Relaxed structures from a DFT study of these cases:
- a 2-atom W cluster on monolayer WS2
- a single W adatom on monolayer WS2
- a 3-atom W cluster on monolayer WS2
- a 4-atom W cluster on monolayer WS2
- a 5-atom W cluster on monolayer WS2
- a 6-atom W cluster on monolayer WS2

They can include metastable forms and reference structures, such as a clean host or a free molecule. Learned potentials proposed many of the starting structures, and made any amorphous part.

A slab (S32W17, net moment 6 μB), relaxed in r2SCAN+rVV10:
49
Lattice="12.6804 0 0 6.3402 10.9816 0 0 0 21.6" pbc="T T F"
S 1.601 0.906 2.033
S 4.74 0.906 2.033
S 7.921 0.913 1.992
S 11.1 0.912 1.991
S 3.171 3.658 1.994
S 6.337 3.658 1.992
S 9.51 3.66 1.992
S 12.685 3.658 1.991
S 4.756 6.406 1.985
S 7.926 6.412 1.992
S 11.095 6.411 1.991
S 14.265 6.405 1.986
S 6.344 9.153 1.994
S 9.51 9.17 2.033
S 12.679 9.154 1.994
S 15.851 9.152 1.985
W 6.338 5.491 3.55
W 12.68 5.49 3.55
W 15.85 5.494 3.548
W 14.268 8.234 3.548
W 17.432 8.234 3.549
W 15.85 10.98 3.55
W 3.17 0 3.604
W 7.923 2.744 3.554
W 11.096 2.744 3.553
W 4.755 2.757 3.563
W 14.265 2.758 3.563
W 9.509 5.492 3.553
W 7.914 8.229 3.564
W 11.106 8.229 3.562
W 12.691 10.975 3.564
W 19.009 10.975 3.563
S 7.939 0.917 5.118
S 11.082 0.917 5.118
S 3.17 3.676 5.123
S 6.348 3.671 5.118
S 9.511 3.661 5.112
S 12.673 3.671 5.118
S 4.752 6.408 5.111
S 7.921 6.393 5.118
S 11.101 6.394 5.118
S 14.268 6.407 5.112
S 6.327 9.144 5.123
S 12.694 9.143 5.123
S 15.851 9.148 5.111
S 1.521 0.953 5.186
S 4.82 0.953 5.187
S 9.512 9.077 5.186
W 3.17 0 6.675

A slab (S32W17, net moment 6 μB), relaxed in r2SCAN+rVV10:
49
Lattice="12.6804 0 0 6.3402 10.9816 0 0 0 21.6" pbc="T T F"
S 1.585 0.934 2.034
S 4.753 0.916 1.994
S 7.925 0.914 1.985
S 11.097 0.916 1.994
S 3.154 3.651 2.033
S 6.335 3.657 1.989
S 9.515 3.657 1.989
S 12.697 3.651 2.034
S 4.749 6.403 1.989
S 7.925 6.406 1.988
S 11.101 6.404 1.989
S 14.265 6.404 1.994
S 6.34 9.158 1.989
S 9.511 9.157 1.989
S 12.681 9.152 1.985
S 15.85 9.152 1.985
W 7.925 2.744 3.549
W 4.754 8.237 3.549
W 11.096 8.237 3.549
W 1.585 2.745 3.606
W 4.767 2.739 3.563
W 11.084 2.739 3.564
W 6.339 5.49 3.55
W 9.511 5.49 3.551
W 12.68 5.504 3.564
W 15.851 5.504 3.563
W 7.925 8.238 3.55
W 14.265 8.24 3.55
W 9.521 10.975 3.563
W 12.684 10.98 3.55
W 15.847 10.98 3.55
W 19.01 10.975 3.564
S 4.768 0.907 5.125
S 7.925 0.913 5.113
S 11.082 0.907 5.125
S 6.354 3.664 5.118
S 9.496 3.664 5.118
S 4.765 6.416 5.118
S 7.925 6.406 5.11
S 11.086 6.416 5.118
S 14.265 6.421 5.125
S 6.336 9.138 5.118
S 9.514 9.138 5.118
S 12.682 9.152 5.113
S 15.849 9.152 5.113
S 1.585 0.838 5.189
S 3.237 3.699 5.189
S 12.614 3.699 5.189
W 1.585 2.745 6.673

A slab (S32W17, net moment 6 μB), relaxed in PBEsol:
49
Lattice="12.5852 0 0 6.2926 10.8991 0 0 0 21.4378" pbc="T T F"
S 1.573 0.933 2.005
S 4.717 0.91 1.962
S 7.866 0.907 1.952
S 11.015 0.91 1.962
S 3.125 3.621 2.005
S 6.286 3.628 1.956
S 9.445 3.628 1.956
S 12.607 3.621 2.005
S 4.712 6.355 1.956
S 7.866 6.358 1.954
S 11.02 6.355 1.956
S 14.158 6.355 1.962
S 6.291 9.091 1.956
S 9.44 9.091 1.956
S 12.586 9.083 1.952
S 15.73 9.083 1.952
W 4.73 2.718 3.537
W 7.866 2.723 3.52
W 11.001 2.718 3.537
W 6.291 5.448 3.521
W 9.441 5.448 3.521
W 12.585 5.462 3.537
W 15.731 5.462 3.537
W 7.866 8.176 3.521
W 11.013 8.175 3.52
W 14.158 8.178 3.523
W 17.303 8.175 3.52
W 9.45 10.893 3.537
W 12.588 10.897 3.522
W 15.728 10.897 3.523
W 18.867 10.893 3.537
W 1.573 2.725 3.586
S 4.732 0.901 5.104
S 7.866 0.907 5.089
S 10.999 0.901 5.104
S 6.308 3.638 5.094
S 9.423 3.638 5.094
S 4.731 6.369 5.094
S 7.866 6.358 5.084
S 11 6.369 5.094
S 14.158 6.373 5.104
S 6.289 9.067 5.094
S 9.443 9.067 5.094
S 12.587 9.083 5.089
S 15.73 9.083 5.089
S 1.573 0.815 5.18
S 3.227 3.68 5.18
S 12.504 3.68 5.18
W 1.573 2.725 6.56

A slab (S32W17, net moment 6 μB), relaxed in rev-vdW-DF2:
49
Lattice="12.6932 0 0 6.3466 10.9926 0 0 0 21.6218" pbc="T T F"
S 1.587 0.938 2.026
S 4.758 0.917 1.983
S 7.933 0.915 1.974
S 11.108 0.917 1.983
S 3.154 3.653 2.026
S 6.341 3.66 1.978
S 9.525 3.66 1.978
S 12.713 3.653 2.026
S 4.753 6.41 1.978
S 7.933 6.412 1.977
S 11.113 6.41 1.978
S 14.28 6.41 1.983
S 6.346 9.167 1.978
S 9.521 9.167 1.978
S 12.694 9.161 1.974
S 15.866 9.161 1.974
W 1.587 2.748 3.614
W 4.772 2.741 3.567
W 7.933 2.747 3.551
W 11.095 2.741 3.567
W 6.345 5.495 3.553
W 9.522 5.495 3.553
W 12.693 5.51 3.567
W 15.866 5.51 3.567
W 7.933 8.246 3.553
W 11.108 8.245 3.551
W 14.28 8.248 3.553
W 17.452 8.245 3.551
W 9.532 10.986 3.567
W 12.697 10.991 3.553
W 15.863 10.991 3.553
W 19.028 10.986 3.567
S 4.773 0.908 5.141
S 7.933 0.914 5.128
S 11.093 0.908 5.142
S 6.362 3.668 5.134
S 9.505 3.668 5.134
S 4.771 6.423 5.134
S 7.933 6.412 5.125
S 11.096 6.424 5.134
S 14.28 6.428 5.142
S 6.342 9.146 5.134
S 9.524 9.146 5.134
S 12.695 9.161 5.128
S 15.865 9.161 5.128
S 1.587 0.826 5.216
S 3.251 3.709 5.216
S 12.615 3.709 5.216
W 1.587 2.748 6.64

A slab (S32W18), relaxed in r2SCAN+rVV10:
50
Lattice="12.6804 0 0 6.3402 10.9816 0 0 0 21.6" pbc="T T F"
S 1.588 0.911 1.994
S 4.77 0.907 2.027
S 7.912 0.907 2.027
S 11.093 0.912 1.994
S 3.175 3.66 1.993
S 6.342 3.663 1.994
S 9.507 3.659 1.993
S 12.679 3.661 1.993
S 4.754 6.403 1.991
S 7.925 6.406 1.991
S 11.096 6.41 1.994
S 14.267 6.409 1.994
S 6.342 9.153 1.99
S 9.511 9.151 1.993
S 12.681 9.168 2.027
S 15.851 9.152 1.993
W 6.34 0 3.601
W 1.586 2.744 3.552
W 11.092 2.744 3.554
W 4.761 2.759 3.56
W 7.919 2.758 3.561
W 3.17 5.491 3.554
W 6.34 5.493 3.555
W 9.508 5.491 3.552
W 12.68 5.492 3.554
W 4.757 8.235 3.551
W 7.923 8.235 3.554
W 11.08 8.234 3.561
W 14.28 8.234 3.561
W 6.339 10.98 3.554
W 9.501 10.969 3.561
W 15.858 10.969 3.562
S 1.576 0.918 5.117
S 11.105 0.916 5.118
S 3.164 3.668 5.118
S 6.341 3.67 5.128
S 9.516 3.669 5.117
S 12.681 3.66 5.112
S 4.757 6.409 5.116
S 7.925 6.408 5.116
S 11.091 6.397 5.117
S 14.27 6.397 5.118
S 6.34 9.148 5.115
S 9.502 9.146 5.128
S 15.861 9.145 5.127
S 4.7 0.949 5.171
S 7.981 0.948 5.173
S 12.682 9.087 5.171
W 6.342 0.001 6.723
W 6.365 0.018 8.916

A slab (S32W18), relaxed in r2SCAN+rVV10:
50
Lattice="12.6804 0 0 6.3402 10.9816 0 0 0 21.6" pbc="T T F"
S 1.586 0.916 2.002
S 4.762 0.919 1.972
S 7.944 0.923 1.99
S 11.116 0.909 2.022
S 3.165 3.65 1.978
S 6.357 3.673 1.99
S 9.527 3.67 2.006
S 12.677 3.656 1.997
S 4.759 6.38 1.969
S 7.93 6.427 2.022
S 11.09 6.405 1.997
S 14.253 6.399 1.973
S 6.333 9.147 2.039
S 9.511 9.152 2.002
S 12.668 9.152 1.978
S 15.83 9.167 1.969
W 3.174 0.002 3.539
W 6.35 0.004 3.541
W 4.763 2.752 3.541
W 15.843 5.482 3.534
W 14.254 8.234 3.534
W 17.366 8.196 3.548
W 0.026 0.009 3.567
W 7.936 2.752 3.558
W 11.106 2.753 3.573
W 14.267 2.757 3.56
W 6.336 5.495 3.563
W 9.522 5.497 3.573
W 12.681 5.491 3.556
W 11.106 8.232 3.56
W 7.946 8.255 3.567
W 15.852 10.976 3.563
S 4.775 0.927 5.093
S 7.925 0.918 5.115
S 3.182 3.668 5.107
S 6.343 3.659 5.115
S 9.513 3.662 5.133
S 12.69 3.671 5.13
S 4.724 6.371 5.115
S 11.109 6.409 5.13
S 14.266 6.406 5.104
S 15.805 9.141 5.115
S 12.692 9.158 5.107
S 11.096 0.912 5.159
S 1.686 0.955 5.206
S 7.923 6.409 5.16
S 6.113 9.02 5.217
S 9.595 9.219 5.206
W 7.808 8.616 6.589
W 6.61 10.691 6.589

A slab (S32W18), relaxed in r2SCAN+rVV10:
50
Lattice="12.6804 0 0 6.3402 10.9816 0 0 0 21.6" pbc="T T F"
S 1.584 0.918 1.999
S 4.758 0.916 1.993
S 7.921 0.916 1.993
S 11.096 0.919 1.999
S 3.172 3.66 2.001
S 6.34 3.659 2.005
S 9.509 3.661 2.002
S 12.679 3.659 1.993
S 4.754 6.404 2.004
S 7.928 6.403 2.005
S 11.089 6.409 1.993
S 14.271 6.408 1.991
S 6.341 9.14 1.996
S 9.511 9.15 1.994
S 15.85 9.149 1.994
S 12.68 9.152 1.998
W 12.681 5.5 3.545
W 9.518 10.98 3.549
W 15.842 10.979 3.548
W 6.34 0.001 3.56
W 4.755 2.74 3.566
W 7.926 2.74 3.566
W 11.1 2.751 3.568
W 14.26 2.751 3.567
W 6.34 5.49 3.567
W 9.514 5.489 3.567
W 15.848 5.489 3.565
W 7.929 8.236 3.565
W 11.094 8.236 3.56
W 14.267 8.236 3.558
W 17.433 8.236 3.565
W 6.34 10.968 3.55
S 1.56 0.924 5.138
S 4.754 0.909 5.128
S 7.926 0.909 5.127
S 11.119 0.923 5.138
S 3.171 3.661 5.134
S 6.341 3.657 5.128
S 9.507 3.66 5.136
S 12.681 3.671 5.133
S 4.752 6.405 5.128
S 7.927 6.404 5.128
S 11.101 6.408 5.126
S 14.262 6.409 5.126
S 6.341 9.145 5.132
S 9.514 9.157 5.124
S 12.681 9.152 5.12
S 15.846 9.156 5.124
W 12.681 1.083 7.167
W 12.679 3.192 7.543

A slab (S32W18), relaxed in r2SCAN+rVV10:
50
Lattice="12.6804 0 0 6.3402 10.9816 0 0 0 21.6" pbc="T T F"
S 1.585 0.915 1.995
S 4.758 0.913 1.993
S 7.926 0.917 1.992
S 11.093 0.913 1.993
S 3.169 3.664 1.993
S 6.341 3.661 1.991
S 9.509 3.661 1.99
S 12.682 3.664 1.994
S 4.758 6.406 1.992
S 7.926 6.405 1.99
S 11.095 6.405 1.992
S 14.266 6.424 2.029
S 12.696 9.143 2.028
S 15.836 9.143 2.029
S 6.337 9.15 1.993
S 9.514 9.151 1.993
W 6.346 0.013 3.559
W 9.502 0.013 3.56
W 1.585 2.747 3.556
W 4.755 2.745 3.551
W 7.925 2.747 3.555
W 11.093 2.745 3.551
W 3.185 5.489 3.559
W 6.342 5.489 3.555
W 9.508 5.489 3.555
W 12.664 5.49 3.56
W 4.762 8.223 3.56
W 7.924 8.234 3.551
W 11.087 8.223 3.559
W 14.265 8.236 3.603
W 9.511 10.98 3.555
W 19.018 10.98 3.555
S 1.585 0.915 5.114
S 4.752 0.925 5.117
S 7.925 0.924 5.127
S 11.099 0.924 5.117
S 3.177 3.653 5.117
S 6.34 3.661 5.116
S 9.51 3.661 5.116
S 12.675 3.653 5.117
S 4.763 6.401 5.127
S 7.926 6.405 5.115
S 11.088 6.402 5.127
S 6.35 9.15 5.117
S 9.501 9.15 5.117
S 14.267 6.342 5.173
S 12.625 9.185 5.173
S 15.906 9.184 5.174
W 14.261 8.238 6.721
W 14.229 8.261 8.916

A slab (S32W18), relaxed in r2SCAN+rVV10:
50
Lattice="12.6804 0 0 6.3402 10.9816 0 0 0 21.6" pbc="T T F"
S 1.571 0.905 2.026
S 4.75 0.913 1.993
S 7.929 0.913 1.993
S 11.109 0.907 2.03
S 3.168 3.659 1.99
S 6.34 3.661 1.993
S 9.514 3.658 1.993
S 12.678 3.662 1.99
S 4.755 6.409 1.99
S 7.925 6.411 1.993
S 11.096 6.407 1.989
S 14.263 6.407 1.989
S 6.341 9.168 2.026
S 9.51 9.151 1.992
S 12.68 9.15 1.989
S 15.848 9.152 1.99
W 4.752 2.745 3.554
W 7.927 2.745 3.555
W 11.102 2.759 3.562
W 14.26 2.759 3.556
W 6.339 5.494 3.555
W 9.511 5.491 3.552
W 12.68 5.493 3.555
W 15.849 5.492 3.55
W 7.94 8.238 3.563
W 11.097 8.236 3.554
W 14.263 8.236 3.554
W 17.421 8.234 3.556
W 6.343 10.98 3.602
W 9.516 10.968 3.563
W 12.681 10.98 3.552
W 15.842 10.969 3.563
S 4.765 0.915 5.119
S 7.915 0.915 5.119
S 3.173 3.669 5.117
S 6.339 3.661 5.114
S 9.505 3.669 5.119
S 12.683 3.67 5.128
S 4.749 6.399 5.118
S 7.931 6.397 5.119
S 11.096 6.407 5.117
S 14.264 6.407 5.115
S 9.52 9.146 5.131
S 15.844 9.144 5.128
S 12.68 9.151 5.117
S 1.643 0.95 5.177
S 11.047 0.943 5.169
S 6.339 9.084 5.177
W 6.412 10.941 6.732
W 7.073 10.565 8.793

A slab (S32W18), relaxed in r2SCAN+rVV10:
50
Lattice="12.6804 0 0 6.3402 10.9816 0 0 0 21.6" pbc="T T F"
S 9.502 3.619 1.896
S 12.689 3.618 1.897
S 3.173 3.654 1.942
S 6.337 3.654 1.942
S 4.755 6.424 1.931
S 11.096 6.413 1.878
S 7.88 6.463 1.89
S 14.311 6.463 1.89
S 1.603 0.911 1.967
S 4.755 0.909 1.953
S 7.908 0.911 1.967
S 11.096 0.905 1.955
S 9.537 9.129 1.991
S 12.654 9.129 1.991
S 6.34 9.176 1.951
S 15.852 9.176 1.951
W 9.485 5.49 3.392
W 12.706 5.49 3.392
W 0.006 0.008 3.524
W 3.202 0.005 3.526
W 6.308 0.006 3.526
W 9.505 0.009 3.524
W 4.755 2.745 3.517
W 7.924 2.76 3.507
W 11.095 2.758 3.479
W 14.267 2.76 3.508
W 6.339 5.502 3.485
W 15.852 5.502 3.485
W 7.911 8.229 3.518
W 14.28 8.228 3.518
W 17.436 8.248 3.506
W 11.096 8.13 3.555
S 7.961 6.399 5.035
S 14.23 6.399 5.035
S 1.595 0.931 5.078
S 4.755 0.924 5.106
S 7.916 0.932 5.078
S 11.095 0.943 5.069
S 3.169 3.681 5.064
S 6.341 3.681 5.063
S 9.551 3.728 5.06
S 12.639 3.729 5.06
S 4.756 6.408 5.059
S 9.514 9.109 5.107
S 12.678 9.109 5.107
S 6.331 9.155 5.079
S 15.86 9.155 5.079
W 11.095 5.897 5.478
W 11.096 7.931 6.499
S 11.09 6.244 7.967

A slab (S32W18), relaxed in PBEsol:
50
Lattice="12.5852 0 0 6.2926 10.8991 0 0 0 21.4378" pbc="T T F"
S 6.301 9.076 1.841
S 1.647 0.92 1.858
S 4.74 0.897 1.919
S 7.854 0.915 1.923
S 10.978 0.942 1.86
S 3.16 3.623 1.902
S 6.314 3.621 1.921
S 12.58 3.638 1.916
S 9.445 3.651 1.939
S 4.744 6.287 1.856
S 11.007 6.359 1.924
S 14.149 6.357 1.914
S 12.572 9.069 1.936
S 15.684 9.095 1.858
S 7.861 6.396 1.962
S 9.404 9.068 1.961
W 12.596 0.021 3.357
W 17.288 8.154 3.355
W 15.744 10.891 3.446
W 3.145 0.016 3.491
W 1.583 2.717 3.462
W 4.728 2.72 3.479
W 7.876 2.727 3.498
W 11.024 2.717 3.484
W 3.156 5.443 3.46
W 6.278 5.444 3.491
W 12.584 5.449 3.494
W 9.457 5.475 3.503
W 11.001 8.145 3.501
W 7.771 8.229 3.529
W 14.17 8.166 3.481
W 12.589 10.889 3.497
S 11.053 0.831 5.033
S 1.542 0.869 5.015
S 7.892 0.892 5.043
S 3.148 3.632 5.038
S 12.603 3.62 5.045
S 14.178 6.348 5.043
S 4.734 6.404 5.012
S 15.817 9.083 5.032
S 4.727 0.916 5.056
S 6.289 3.624 5.057
S 9.458 3.632 5.058
S 7.827 6.383 5.084
S 11.018 6.354 5.087
S 9.404 9.103 5.08
S 12.596 9.066 5.056
W 5.847 9.341 5.46
W 7.615 8.327 6.476
S 6.178 9.172 7.954

A slab (S32W18), relaxed in rev-vdW-DF2:
50
Lattice="12.6932 0 0 6.3466 10.9926 0 0 0 21.6218" pbc="T T F"
S 4.759 0.939 1.941
S 7.933 0.94 1.941
S 6.347 3.652 1.945
S 12.693 3.658 1.942
S 4.751 6.371 1.886
S 7.942 6.371 1.885
S 11.109 6.406 1.932
S 14.277 6.407 1.933
S 6.347 9.168 1.869
S 9.564 9.216 1.881
S 12.693 9.178 1.921
S 15.822 9.215 1.881
S 1.557 0.892 1.983
S 11.136 0.892 1.983
S 3.156 3.66 1.956
S 9.537 3.659 1.956
W 7.957 8.244 3.396
W 17.43 8.245 3.397
W 6.346 0.01 3.509
W 4.753 2.756 3.526
W 7.94 2.756 3.526
W 11.137 2.754 3.529
W 14.249 2.754 3.528
W 6.347 5.51 3.48
W 9.521 5.51 3.509
W 12.693 5.496 3.519
W 15.866 5.51 3.51
W 11.108 8.256 3.488
W 14.279 8.256 3.489
W 9.533 10.983 3.521
W 15.853 10.982 3.52
W 6.347 10.883 3.562
S 1.587 0.878 5.119
S 4.769 0.918 5.095
S 7.924 0.918 5.095
S 11.106 0.876 5.12
S 3.164 3.681 5.093
S 6.346 3.692 5.083
S 9.529 3.681 5.094
S 12.693 3.674 5.121
S 11.105 6.433 5.079
S 14.281 6.433 5.079
S 4.8 6.479 5.074
S 7.893 6.478 5.074
S 9.481 9.152 5.053
S 12.693 9.163 5.075
S 15.905 9.152 5.053
W 6.348 8.657 5.505
W 6.345 10.694 6.535
S 6.345 9.018 8.02

A slab (S32W18), relaxed in PBEsol:
50
Lattice="12.5852 0 0 6.2926 10.8991 0 0 0 21.4378" pbc="T T F"
S 1.573 0.908 1.962
S 4.722 0.907 1.96
S 7.866 0.911 1.959
S 11.01 0.907 1.96
S 3.146 3.636 1.96
S 6.295 3.634 1.96
S 9.437 3.634 1.96
S 12.585 3.636 1.96
S 4.722 6.356 1.959
S 7.866 6.355 1.96
S 11.01 6.356 1.959
S 14.158 6.376 1.997
S 6.29 9.081 1.96
S 9.441 9.081 1.96
S 12.601 9.073 1.997
S 15.716 9.073 1.997
W 6.302 0.014 3.532
W 9.43 0.014 3.532
W 4.721 2.725 3.524
W 7.866 2.725 3.531
W 11.011 2.725 3.524
W 14.158 2.728 3.526
W 6.293 5.449 3.531
W 9.439 5.449 3.531
W 3.163 5.45 3.532
W 12.569 5.45 3.532
W 4.727 8.16 3.532
W 7.866 8.173 3.524
W 11.004 8.16 3.532
W 9.442 10.897 3.526
W 18.875 10.897 3.526
W 14.158 8.174 3.576
S 1.573 0.908 5.09
S 4.716 0.917 5.094
S 7.866 0.912 5.108
S 11.015 0.917 5.094
S 3.152 3.626 5.094
S 6.292 3.633 5.095
S 9.44 3.633 5.095
S 12.58 3.626 5.094
S 4.723 6.356 5.108
S 7.866 6.358 5.095
S 11.009 6.356 5.108
S 6.302 9.081 5.094
S 9.43 9.081 5.094
S 14.158 6.292 5.155
S 12.528 9.116 5.155
S 15.789 9.115 5.155
W 14.157 8.175 6.672
W 14.148 8.182 8.8

A slab (S32W18), relaxed in rev-vdW-DF2:
50
Lattice="12.6932 0 0 6.3466 10.9926 0 0 0 21.6218" pbc="T T F"
S 1.587 0.916 1.986
S 4.762 0.915 1.983
S 7.934 0.92 1.98
S 11.105 0.915 1.984
S 3.173 3.666 1.983
S 6.348 3.665 1.982
S 9.519 3.665 1.982
S 12.694 3.666 1.984
S 4.763 6.411 1.98
S 7.933 6.411 1.982
S 11.104 6.411 1.98
S 14.28 6.427 2.016
S 6.345 9.16 1.983
S 9.522 9.16 1.983
S 12.706 9.153 2.015
S 15.853 9.153 2.016
W 6.356 0.014 3.561
W 9.511 0.014 3.562
W 4.761 2.749 3.556
W 7.933 2.749 3.561
W 11.106 2.749 3.556
W 14.28 2.752 3.559
W 3.19 5.497 3.561
W 6.347 5.496 3.561
W 9.519 5.496 3.561
W 12.676 5.497 3.562
W 4.768 8.229 3.561
W 7.933 8.243 3.556
W 11.099 8.229 3.561
W 14.28 8.245 3.6
W 9.523 10.991 3.559
W 19.037 10.991 3.559
S 1.587 0.916 5.131
S 4.758 0.924 5.135
S 7.933 0.921 5.146
S 11.108 0.924 5.135
S 3.179 3.659 5.135
S 6.346 3.664 5.135
S 9.52 3.664 5.135
S 12.687 3.659 5.135
S 4.765 6.409 5.146
S 7.933 6.412 5.135
S 11.101 6.409 5.146
S 6.354 9.158 5.135
S 9.512 9.158 5.135
S 14.28 6.353 5.189
S 12.641 9.191 5.19
S 15.918 9.19 5.189
W 14.278 8.245 6.758
W 14.26 8.256 8.891

A slab (S32W19, net moment 2 μB), relaxed in r2SCAN+rVV10:
51
Lattice="12.6804 0 0 6.3402 10.9816 0 0 0 21.6" pbc="T T F"
S 1.583 0.914 2.01
S 4.759 0.922 2.019
S 7.924 0.924 2.013
S 11.097 0.922 1.995
S 3.178 3.661 2.019
S 6.343 3.663 2.018
S 9.501 3.665 1.993
S 12.688 3.657 1.988
S 4.762 6.402 2.016
S 7.924 6.395 1.993
S 11.093 6.404 1.984
S 14.274 6.382 1.974
S 6.346 9.148 1.996
S 9.511 9.16 1.987
S 12.664 9.17 1.974
S 15.858 9.154 1.982
W 9.512 0.005 3.542
W 11.091 2.77 3.547
W 12.68 5.487 3.545
W 4.76 8.236 3.547
W 7.945 8.219 3.547
W 11.092 8.238 3.545
W 14.238 8.22 3.515
W 4.76 2.748 3.583
W 14.26 2.745 3.568
W 7.935 2.754 3.575
W 6.354 5.495 3.576
W 9.513 5.492 3.557
W 15.845 5.498 3.572
W 9.507 10.977 3.568
W 12.684 10.974 3.571
W 19 10.97 3.562
S 1.579 0.912 5.128
S 4.754 0.909 5.132
S 11.105 0.938 5.145
S 3.164 3.663 5.133
S 6.35 3.666 5.144
S 9.523 3.672 5.129
S 12.675 3.671 5.12
S 7.943 6.411 5.129
S 11.101 6.409 5.108
S 14.25 6.414 5.112
S 6.369 9.149 5.147
S 9.518 9.141 5.12
S 12.679 9.134 5.111
S 15.774 9.111 5.113
S 7.932 0.917 5.172
S 4.761 6.409 5.176
W 17.378 8.607 6.825
W 16.161 10.732 6.846
W 17.638 10.159 8.537

A slab (S32W19, net moment 2 μB), relaxed in r2SCAN+rVV10:
51
Lattice="12.6804 0 0 6.3402 10.9816 0 0 0 21.6" pbc="T T F"
S 1.587 0.92 1.995
S 4.758 0.913 1.993
S 7.924 0.916 1.993
S 11.099 0.921 1.997
S 3.174 3.659 1.992
S 6.344 3.659 1.993
S 9.512 3.656 1.987
S 12.686 3.671 2.019
S 4.753 6.403 1.996
S 7.925 6.411 1.991
S 11.115 6.396 2.012
S 14.259 6.397 2.018
S 15.847 9.145 1.998
S 6.341 9.15 2.001
S 9.506 9.15 1.991
S 12.687 9.154 1.987
W 11.104 8.251 3.55
W 0.002 0.003 3.558
W 3.171 0 3.553
W 6.34 -0.001 3.557
W 9.508 0 3.551
W 1.605 2.745 3.559
W 4.758 2.743 3.556
W 7.926 2.745 3.557
W 11.078 2.755 3.562
W 3.178 5.473 3.559
W 6.341 5.488 3.553
W 9.503 5.476 3.55
W 12.683 5.488 3.577
W 4.752 8.232 3.559
W 7.928 8.234 3.561
W 14.247 8.244 3.563
S 1.592 0.909 5.121
S 4.757 0.916 5.117
S 7.926 0.915 5.117
S 11.089 0.909 5.115
S 3.181 3.654 5.131
S 6.341 3.658 5.117
S 9.504 3.667 5.129
S 4.764 6.402 5.119
S 7.924 6.401 5.118
S 6.34 9.152 5.118
S 9.514 9.157 5.119
S 12.671 9.156 5.13
S 15.851 9.161 5.116
S 12.668 3.6 5.175
S 14.311 6.446 5.178
S 11.02 6.45 5.189
W 12.65 5.509 6.64
W 10.886 6.562 7.871
W 12.462 5.648 9.075

A slab (S32W19), relaxed in r2SCAN+rVV10:
51
Lattice="12.6804 0 0 6.3402 10.9816 0 0 0 21.6" pbc="T T F"
S 1.582 0.906 1.984
S 4.752 0.898 1.98
S 7.922 0.929 2.025
S 11.094 0.9 1.986
S 9.502 3.646 2.031
S 3.165 3.668 1.977
S 6.333 3.655 1.994
S 12.689 3.672 1.973
S 4.749 6.412 1.99
S 7.918 6.399 2.005
S 11.097 6.406 1.99
S 14.26 6.416 1.999
S 6.338 9.148 1.99
S 9.506 9.141 1.993
S 12.676 9.154 2.004
S 15.844 9.166 2.005
W 1.588 2.745 3.539
W 4.735 2.727 3.536
W 11.135 2.723 3.543
W 6.33 5.482 3.55
W 6.317 0.008 3.562
W 9.527 0.018 3.571
W 7.896 2.756 3.568
W 9.525 5.492 3.562
W 12.677 5.49 3.556
W 15.847 5.492 3.554
W 7.919 8.242 3.555
W 11.09 8.232 3.562
W 14.262 8.244 3.566
W 17.434 8.243 3.556
W 6.338 10.978 3.556
W 9.507 10.976 3.552
S 1.586 0.916 5.109
S 4.736 0.917 5.124
S 11.112 0.918 5.133
S 3.163 3.656 5.107
S 12.706 3.651 5.115
S 4.749 6.413 5.115
S 7.93 6.383 5.138
S 11.095 6.406 5.137
S 14.262 6.405 5.119
S 6.339 9.152 5.123
S 9.504 9.152 5.122
S 12.671 9.154 5.124
S 15.853 9.157 5.125
S 7.913 0.9 5.174
S 6.258 3.68 5.162
S 9.703 3.691 5.256
W 7.981 2.929 6.585
W 7.594 5.29 7.322
W 9.614 4.453 7.551

A slab (S32W19, net moment 2 μB), relaxed in r2SCAN+rVV10:
51
Lattice="12.6804 0 0 6.3402 10.9816 0 0 0 21.6" pbc="T T F"
S 1.579 0.907 1.996
S 4.757 0.914 1.992
S 7.92 0.918 2.001
S 11.084 0.912 1.984
S 3.173 3.67 1.996
S 6.346 3.664 2.001
S 9.51 3.659 2.002
S 12.684 3.66 2.01
S 4.761 6.411 1.995
S 7.928 6.404 2.009
S 11.096 6.407 2.003
S 14.261 6.417 1.984
S 6.338 9.143 1.995
S 9.51 9.145 2.001
S 12.675 9.154 2.001
S 15.849 9.152 1.996
W 15.844 5.513 3.547
W 18.999 10.975 3.547
W 6.337 0.002 3.564
W 9.507 -0.001 3.559
W 1.603 2.734 3.551
W 4.759 2.743 3.555
W 7.926 2.747 3.567
W 11.089 2.724 3.553
W 6.337 5.491 3.567
W 9.516 5.487 3.57
W 12.696 5.508 3.554
W 7.923 8.238 3.567
W 11.095 8.235 3.567
W 14.264 8.239 3.559
W 17.434 8.237 3.563
W 9.514 10.98 3.556
S 1.578 0.895 5.141
S 4.753 0.917 5.128
S 7.924 0.913 5.126
S 11.091 0.908 5.128
S 3.183 3.675 5.14
S 6.338 3.66 5.129
S 9.517 3.654 5.129
S 12.693 3.653 5.14
S 4.749 6.407 5.127
S 7.925 6.406 5.128
S 11.104 6.403 5.13
S 14.27 6.414 5.129
S 6.336 9.156 5.128
S 9.509 9.153 5.13
S 12.682 9.153 5.127
S 15.846 9.154 5.125
W 1.645 1.309 7.477
W 13.277 3.328 7.51
W 2.867 3.393 7.477
